Crystal record: As7P5Te12 (Cm)

This crystal was built from AsTe (P-3m1; itself a constructed crystal) by replacing 41.7% of the As by P in an ordered pattern.

How was it computed?
r2SCAN+D3(BJ): meta-GGA DFT (our DFT code), gave the structure
rVV10: plane-wave DFT (our DFT code), relaxed for itself

Computing times, on virtual CPUs of a shared Intel Xeon server
Method | k-points | One run
r2SCAN+D3(BJ) (our DFT code) | 8×8×8 | 9.2 min on 16 CPUs
r2SCAN+D3(BJ) (VASP) | 8×8×8 | not given
rVV10 (our DFT code) | 8×8×8 | 5.8 min on 16 CPUs
HSE06+D3(BJ) (our DFT code) | 4×4×4 | 3.8 min on 16 CPUs
HSE12s (our DFT code) | 4×4×4 | 5.6 min on 16 CPUs
One run is the wall time to compute the 24-atom cell from scratch, at fixed geometry with those k-points, plus any analysis of its bands, orbitals and charges, which differs between methods.

The formation energy's elemental references include orthorhombic P. The k-mesh alone changes the proportions of a cell here by 1.0%, so axial ratios and single lattice constants are uncertain by about that much.

Where are the atoms?
The crystal is monoclinic (Cm). Its primitive cell in extended XYZ format, in Å:
24
Lattice="-3.938 0 0 0 6.8393 -0.0751 1.969 -3.1779 -23.081" pbc="T T T"
P -1.969 3.669 -20.21
P 0 0.175 -3.463
P -1.969 -0.838 -16.482
P 0 4.616 -7.438
P 0 2.427 -11.032
As 0 0.101 -19.75
As -1.969 3.488 -2.847
As 0 2.476 -15.939
As -1.969 1.06 -6.666
As -1.969 -1.019 -10.854
As 0 4.613 -12.141
As -1.969 1.316 -12.156
Te -1.969 3.713 -14.523
Te 0 0.109 -14.718
Te -1.969 3.444 -8.741
Te 0 0.034 -8.509
Te -1.969 -1.024 -21.505
Te 0 2.486 -21.558
Te 0 4.717 -1.421
Te -1.969 1.101 -1.72
Te -1.969 5.747 -5.148
Te 0 2.322 -4.953
Te 0 -2.101 -18.086
Te -1.969 1.304 -18.012

What does the calculation predict?
Property | r2SCAN+D3(BJ) | rVV10
Formation energy (eV/atom) | 0.121 | 0.105
Volume per atom (Å³) | 25.94 | 27.65

It has no band gap in r2SCAN+D3(BJ).

What is known of its stability?
At 0 K, the machine-learned potential SevenNet-0+D3(BJ) finds it unstable, with imaginary vibration at the zone centre (down to 107i cm⁻¹). In r2SCAN+D3(BJ) it is unstable against its elements.